Relaxed structures: Fm-3m ScSe(100) on Fm-3m ScAs(100)

1 cell of ScSe(100) on 1 of ScAs(100), with [01-1] along [011]; the film is strained by +0.3% and +0.3% in the plane and +0.1% along its normal. The learned potential PET-MAD placed the film on the substrate, for up to three pairs of terminations. DFT then relaxed up to 6 Å on each side of the interface, with the rest of the substrate held and the rest of the film rigid, and the same atoms of each slab alone.

The interface (5 As, 10 Sc and 5 Se atoms), relaxed in r2SCAN+rVV10:
20
Lattice="3.868 0 0 0 3.868 0 0 0 38.4" pbc="T T F"
As 1.936 1.936 6.858
Sc 3.866 0.005 7.038
As 3.867 0.001 9.677
Sc 1.934 1.936 9.656
Sc 0 0 12.395
As 1.934 1.934 12.395
As 0.004 0 15.128
Sc 1.938 1.934 15.106
Sc 0.008 0.002 17.802
As 1.942 1.936 17.869
Sc 1.946 1.938 20.537
Se 0.012 0.004 20.586
Sc 0.016 0.006 23.312
Se 1.949 1.939 23.274
Se 0.016 0.008 25.995
Sc 1.95 1.942 25.995
Se 1.948 1.933 28.643
Sc 0.016 3.866 28.78
Sc 1.949 1.932 31.209
Se 0.015 3.866 31.559

The strained slab of Fm-3m ScSe(100) alone (5 Sc and 5 Se atoms), relaxed in r2SCAN+rVV10:
10
Lattice="3.868 0 0 0 3.868 0 0 0 25.6" pbc="T T F"
Se 0.02 0.011 7.187
Sc 1.954 1.945 7.608
Sc 0.02 0.012 9.987
Se 1.955 1.946 10.161
Se 0.021 0.019 12.804
Sc 1.956 1.953 12.804
Se 1.953 1.943 15.453
Sc 0.021 0.009 15.589
Sc 1.954 1.943 18.018
Se 0.02 0.009 18.369
